Relaxed structures: Pnma K2SO4(001) on P21/c TaON(11-1)

2 cells of K2SO4(001) on 2 of TaON(11-1), with [100] along [011]; the film is strained by +4.3% and −5.0% in the plane and +0.7% along its normal. The learned potential PET-MAD placed the film on the substrate, for up to three pairs of terminations. DFT then relaxed up to 6 Å on each side of the interface, with the rest of the substrate held and the rest of the film rigid, and the same atoms of each slab alone.

The interface (32 K, 48 N, 112 O, 16 S and 48 Ta atoms), relaxed in r2SCAN+rVV10:
256
Lattice="-3.44 6.3443 0 -9.6476 -6.3443 0 0 0 51.2" pbc="T T F"
O -8.998 2.143 6.518
O -2.454 2.143 6.518
N -8.461 -5.028 6.816
N -5.357 1.317 6.816
N -10.437 -1.959 6.86
N -3.893 -1.959 6.86
Ta -10.323 -3.984 7.285
O -7.423 0.135 7.275
O -0.879 0.135 7.275
Ta -7.219 2.36 7.285
Ta -11.92 -0.556 7.528
Ta -5.376 -0.556 7.528
O -6.746 -2.13 7.567
O -3.643 4.214 7.567
Ta -8.716 -1.281 7.832
Ta -2.172 -1.281 7.832
Ta -6.987 -4.157 7.863
Ta -3.884 2.187 7.863
N -10.081 0.143 8.298
N -3.537 0.143 8.298
N -8.837 -3.191 8.535
N -5.734 3.153 8.535
O -8.313 2.341 8.883
O -1.77 2.341 8.883
O -12.224 -0.313 9.459
O -5.68 -0.313 9.459
N -8.365 -0.979 9.849
N -1.822 -0.979 9.849
N -7.086 -4.324 10.034
N -3.982 2.02 10.034
Ta -10.222 -0.08 10.338
Ta -3.678 -0.08 10.338
O -10.491 -2.072 10.549
O -3.948 -2.072 10.549
Ta -8.472 -2.948 10.579
Ta -5.368 3.397 10.579
Ta -8.688 2.723 10.806
Ta -2.145 2.723 10.806
O -9.784 -4.482 10.891
O -6.68 1.862 10.891
Ta -6.978 -0.097 11.078
Ta -0.434 -0.097 11.078
N -6.628 -2.208 11.334
N -3.525 4.136 11.334
N -8.832 0.787 11.562
N -2.288 0.787 11.562
O -11.533 0.071 11.893
O -4.99 0.071 11.893
O -8.77 -2.624 12.566
O -5.666 3.72 12.566
N -8.355 3.007 12.9
N -1.811 3.007 12.9
N -7.125 -0.342 13.13
N -0.581 -0.342 13.13
Ta -6.78 -2.449 13.387
Ta -3.676 3.895 13.387
O -7.05 -4.426 13.618
O -3.946 1.918 13.618
Ta -8.5 1.079 13.661
Ta -1.956 1.079 13.661
O -9.813 -0.481 13.906
O -3.27 -0.481 13.906
Ta -11.803 0.357 13.863
Ta -5.26 0.358 13.863
Ta -10.083 -2.458 14.136
Ta -6.98 3.886 14.136
N -9.739 -4.565 14.393
N -6.635 1.779 14.393
N -11.949 -1.57 14.624
N -5.405 -1.57 14.624
O -8.093 -2.284 14.958
O -4.99 4.061 14.958
O -8.77 1.366 15.631
O -2.226 1.366 15.631
N -11.459 0.652 15.964
N -4.915 0.652 15.964
N -10.229 -2.697 16.195
N -7.125 3.648 16.195
Ta -9.884 -4.803 16.452
Ta -6.78 1.541 16.452
Ta -11.604 -1.275 16.726
Ta -5.06 -1.275 16.726
O -7.05 -0.436 16.683
O -3.946 5.908 16.683
Ta -8.363 -1.997 16.928
Ta -5.26 4.348 16.928
O -6.373 -2.835 16.971
O -3.27 3.509 16.971
Ta -10.083 1.532 17.201
Ta -3.54 1.532 17.201
N -9.739 -0.575 17.458
N -3.195 -0.575 17.458
N -8.509 -3.924 17.689
N -5.405 2.42 17.689
O -8.093 1.707 18.023
O -1.55 1.707 18.023
O -11.874 -0.988 18.695
O -5.33 -0.988 18.695
N -8.019 -1.692 19.023
N -4.931 4.654 19.033
N -10.235 1.282 19.267
N -3.687 1.288 19.256
Ta -9.874 -0.817 19.498
Ta -3.365 -0.816 19.528
O -10.179 -2.776 19.709
O -7.076 3.559 19.703
Ta -8.185 -3.628 19.795
Ta -5.065 2.706 19.767
O -9.486 -5.192 20.038
O -6.371 1.148 20.017
Ta -8.38 2.005 19.992
Ta -1.841 2.041 20.013
Ta -3.539 5.503 20.245
Ta -6.61 -0.827 20.279
N -6.326 -2.924 20.509
N -3.233 3.406 20.544
N -1.96 0.085 20.741
N -8.493 0.03 20.755
O -11.183 -0.621 21.111
O -4.623 -0.632 21.161
O -8.524 -3.323 21.725
O -5.416 3.033 21.707
N -8.039 2.241 21.999
N -1.502 2.336 22.118
N -6.739 -1.033 22.339
N -3.711 5.251 22.273
Ta -6.455 -3.116 22.596
Ta -1.649 0.369 22.695
Ta -3.387 3.233 22.732
Ta -8.186 0.327 22.758
Ta -11.511 -0.39 23.021
O -3.597 1.178 22.994
O -10.11 1.195 23.063
Ta -4.928 -0.414 23.236
O -9.476 -1.09 23.331
O -2.884 -1.082 23.309
Ta -6.611 3.026 23.254
Ta -9.678 -3.297 23.453
N -9.53 -5.356 23.663
N -4.961 -2.348 23.742
N -6.578 1.081 23.808
N -11.605 -2.196 23.851
O -7.801 -3.025 23.979
O -4.804 3.237 24.11
O -4.514 -0.202 25.391
O -9.683 -3.297 25.637
K -5.061 5.264 25.793
K -6.587 -4.026 25.9
O -6.299 -1.49 26.426
O -1.634 1.411 26.395
O -4.004 -2.311 26.547
S -4.889 -1.126 26.545
K -6.049 1.753 26.648
O -8.904 -5.367 26.707
S -9.974 -4.352 26.683
K -11.133 -1.384 26.821
O -8.831 0.386 27.166
O -3.857 3.534 27.299
O -4.679 -0.346 27.79
O -9.985 -3.631 27.989
O -5.074 5.242 28.547
K -7.672 -1.952 28.63
S -9.033 0.844 28.557
O -9.814 2.105 28.608
S -4.22 4.04 28.641
K -2.77 1.266 28.741
O -7.714 1.074 29.198
O -9.769 -0.218 29.3
O -4.949 2.966 29.368
O -2.978 4.388 29.378
K -3.987 -2.443 29.59
K -8.786 -5.577 29.671
K -10.509 -2.453 30.734
K -5.674 0.728 30.732
O -8.066 -3.352 31.24
O -6.019 -2.029 31.24
O -3.242 -0.18 31.24
O -1.195 1.143 31.24
K -9.272 1.302 31.824
K -4.448 4.474 31.824
S -7.317 -2.263 31.921
O -8.108 -1.022 31.899
S -2.494 0.909 31.921
O -3.284 2.15 31.899
O -11.606 -0.472 32.121
O -6.782 2.7 32.121
O -7.046 -2.69 33.316
O -2.223 0.482 33.316
O -10.545 -2.143 33.536
S -11.334 -0.901 33.515
O -5.721 1.029 33.536
S -6.51 2.271 33.515
K -9.378 -4.466 33.615
K -4.554 -1.294 33.615
O -10.582 0.185 34.197
O -7.808 2.037 34.198
O -5.758 3.357 34.197
O -2.984 5.209 34.198
K -8.163 -0.718 34.739
K -3.339 2.454 34.739
K -6.441 -3.888 35.696
K -1.618 -0.716 35.696
O -8.862 -2.989 36.235
O -6.089 -1.135 36.237
O -4.039 0.183 36.235
O -1.265 2.037 36.237
K -11.096 -1.294 36.82
K -6.272 1.878 36.82
O -8.827 -5.318 36.898
S -9.614 -4.075 36.919
O -4.003 -2.146 36.898
S -4.79 -0.903 36.919
O -8.767 0.481 37.117
O -3.943 3.654 37.117
O -9.884 -3.644 38.313
O -5.061 -0.471 38.313
O -6.39 -4.197 38.537
O -1.566 -1.025 38.537
S -9.038 0.907 38.512
S -4.214 4.079 38.512
K -7.551 -1.871 38.611
K -2.727 1.301 38.611
O -9.786 -0.183 39.192
O -7.74 1.142 39.194
O -4.962 2.989 39.192
O -2.916 4.314 39.194
K -8.774 -5.641 39.739
K -3.95 -2.469 39.739
K -10.477 -2.46 40.697
K -5.653 0.712 40.697
O -8.045 -3.356 41.299
O -6.04 -2.008 41.255
O -3.221 -0.184 41.299
O -1.216 1.164 41.255
O -8.148 -0.995 41.868
K -9.29 1.341 41.862
O -3.324 2.177 41.868
K -4.466 4.513 41.862
S -7.334 -2.223 41.954
S -2.51 0.949 41.954
O -11.545 -0.567 42.149
O -6.722 2.605 42.149
O -7.071 -2.581 43.371
O -2.248 0.591 43.371
K -9.285 -4.573 43.513
K -4.461 -1.4 43.513
S -11.343 -0.96 43.578
S -6.519 2.212 43.578
O -10.588 -2.24 43.66
O -5.765 0.932 43.66
O -10.594 0.132 44.243
O -7.848 2.048 44.203
O -5.771 3.304 44.243
O -3.024 5.22 44.203
K -8.144 -0.522 44.664
K -3.32 2.65 44.664

The strained slab of Pnma K2SO4(001) alone (32 K, 64 O and 16 S atoms), relaxed in r2SCAN+rVV10:
112
Lattice="-3.44 6.3443 0 -9.6476 -6.3443 0 0 0 32" pbc="T T F"
K -6.445 -3.701 6.575
K -1.624 -0.53 6.576
O -8.89 -3.046 6.998
O -6.15 -1.122 7.003
O -4.068 0.129 6.998
O -1.326 2.05 7.003
O -8.9 -5.421 7.566
S -9.652 -4.138 7.646
O -4.075 -2.246 7.564
S -4.829 -0.965 7.645
K -11.025 -1.393 7.711
K -6.202 1.781 7.711
O -8.818 0.587 7.849
O -3.994 3.76 7.849
O -9.869 -3.752 9.075
O -5.045 -0.58 9.075
S -9.076 0.944 9.265
S -4.252 4.116 9.266
O -6.451 -4.173 9.353
K -7.601 -1.843 9.352
O -1.628 -1.001 9.353
K -2.776 1.33 9.352
O -9.786 -0.189 9.924
O -4.962 2.982 9.924
O -7.781 1.162 9.961
O -2.957 4.334 9.962
K -8.781 -5.638 10.521
K -3.958 -2.465 10.52
K -10.519 -2.476 11.474
K -5.694 0.696 11.473
O -8.089 -3.361 12.021
O -6.042 -2.038 12.021
O -3.265 -0.189 12.021
O -1.218 1.134 12.021
K -9.295 1.293 12.604
K -4.471 4.465 12.604
S -7.341 -2.272 12.702
O -8.131 -1.031 12.68
S -2.517 0.9 12.702
O -3.307 2.141 12.68
O -11.629 -0.481 12.902
O -6.805 2.691 12.902
O -7.07 -2.699 14.097
O -2.246 0.473 14.097
O -10.568 -2.153 14.317
S -11.357 -0.91 14.296
O -5.745 1.02 14.317
S -6.533 2.262 14.296
K -9.401 -4.475 14.396
K -4.577 -1.303 14.396
O -10.605 0.176 14.978
O -7.831 2.028 14.979
O -5.782 3.348 14.978
O -3.007 5.2 14.979
K -8.186 -0.727 15.52
K -3.362 2.445 15.52
K -6.465 -3.897 16.477
K -1.641 -0.725 16.477
O -8.886 -2.998 17.016
O -6.112 -1.144 17.018
O -4.062 0.174 17.016
O -1.288 2.028 17.018
K -11.119 -1.303 17.601
K -6.296 1.869 17.601
O -8.85 -5.327 17.679
S -9.637 -4.084 17.7
O -4.026 -2.155 17.679
S -4.813 -0.912 17.7
O -8.79 0.472 17.898
O -3.966 3.645 17.898
O -9.907 -3.653 19.093
O -5.084 -0.481 19.093
O -6.413 -4.206 19.318
O -1.589 -1.034 19.318
S -9.061 0.898 19.293
S -4.237 4.07 19.293
K -7.574 -1.881 19.391
K -2.75 1.291 19.391
O -9.809 -0.192 19.973
O -7.763 1.133 19.975
O -4.985 2.98 19.973
O -2.939 4.305 19.975
K -8.797 -5.65 20.519
K -3.974 -2.478 20.519
K -10.5 -2.47 21.478
K -5.676 0.703 21.478
O -6.063 -2.017 22.036
O -1.24 1.155 22.036
O -8.068 -3.365 22.079
O -3.244 -0.193 22.079
O -8.171 -1.004 22.649
K -9.313 1.331 22.643
O -3.347 2.168 22.649
K -4.49 4.503 22.643
S -7.357 -2.232 22.735
S -2.534 0.94 22.735
O -11.569 -0.576 22.93
O -6.745 2.596 22.93
O -7.095 -2.59 24.151
O -2.271 0.582 24.151
K -9.308 -4.582 24.294
K -4.484 -1.409 24.294
O -10.612 -2.249 24.441
S -11.366 -0.969 24.359
O -5.788 0.923 24.441
S -6.542 2.203 24.359
O -10.618 0.123 25.023
O -7.871 2.039 24.984
O -5.794 3.295 25.023
O -3.047 5.211 24.984
K -8.167 -0.531 25.445
K -3.343 2.641 25.445
